Relaxed point defects in PbZrSm2O7 (P-4m2)

Each is one defect in a periodic cell, named by the atoms that it adds and removes. Nearby atoms may have rearranged, and its site needn't be the most stable one. Unless it was free, the lattice is the bulk crystal's, which may come from another functional.

One O vacancy (O55Pb8Sm16Zr8), relaxed in r2SCAN:
87
Lattice="7.5706 7.5706 0 -7.5706 7.5706 0 0 15.1412 10.71" pbc="T T T"
O -5.917 5.987 0.026
O 1.64 5.951 0.021
O -1.676 6.05 0.02
O -0.081 3.886 0.129
O 5.983 9.18 0.111
O -5.838 9.266 0.051
O 3.796 11.344 0.079
O 0.094 11.362 0.351
Sm -3.79 5.813 1.198
Sm 3.806 9.295 1.235
Sm -3.563 9.463 1.23
Pb -0.068 5.641 1.364
Pb 0.097 9.47 1.407
Sm -3.805 13.151 1.358
Pb 0.054 13.22 1.446
Pb 0.035 17.231 1.578
O 0.033 7.529 2.427
O 0.033 15.029 2.547
O -5.998 12.666 2.634
O -1.702 12.734 2.628
O -3.839 7.654 2.65
O -1.581 9.789 2.674
O 1.841 9.825 2.741
O 1.92 12.767 2.74
O 5.717 12.82 2.692
O -3.827 14.995 2.696
O 5.332 9.865 2.847
O -3.906 11.138 2.994
Sm 5.677 15.084 4.019
Sm 1.88 7.671 4.075
Zr -2.089 11.328 4.135
Sm 1.883 14.895 4.106
Sm -1.901 15.22 4.05
Zr 1.813 11.307 4.247
Zr -1.88 18.907 4.218
Zr 2.031 19.053 4.282
O -0.091 11.315 4.935
O 0.046 18.929 4.941
O 2.032 17.087 5.046
O 3.766 11.343 5.08
O -2.084 9.516 5.257
O -5.538 13.231 5.304
O -2.056 13.153 5.258
O 7.537 15.147 5.337
O -0.009 15.115 5.385
O -1.997 20.684 5.399
O 1.923 13.041 5.472
O -5.616 17.151 5.452
O -1.938 17.183 5.475
O 3.742 15.054 5.737
O 3.733 18.943 5.74
O -3.763 15.206 5.765
Zr 3.743 16.945 6.434
Zr -3.747 13.343 6.525
Zr 3.782 13.075 6.571
Sm 0.05 17.013 6.642
Sm 7.488 17.019 6.64
Zr -3.766 17.189 6.573
Sm -0.088 13.257 6.678
Sm -0.033 20.844 6.668
O -3.796 18.924 7.744
O 2.263 16.998 7.912
O -5.258 16.737 8.038
O 5.237 16.975 7.952
O -7.497 18.912 8.024
O -0.043 18.921 7.977
O 2.325 20.858 8.008
O 5.301 20.874 7.998
O -5.26 21.137 8.048
O -2.221 21.074 7.983
O -2.251 16.766 8.06
O 0.01 15.148 8.298
O 0.017 22.721 8.26
Pb -1.905 22.762 9.245
Pb 1.913 15.229 9.336
Sm -5.597 18.928 9.347
Pb 1.949 22.648 9.298
Pb -1.867 15.137 9.382
Sm -1.911 18.881 9.357
Sm 1.752 18.925 9.47
Sm -1.705 26.538 9.491
O -3.749 22.763 10.34
O 3.816 22.611 10.401
O 3.831 18.925 10.587
O 1.649 24.311 10.696
O -1.559 24.374 10.664
O -1.563 28.626 10.705
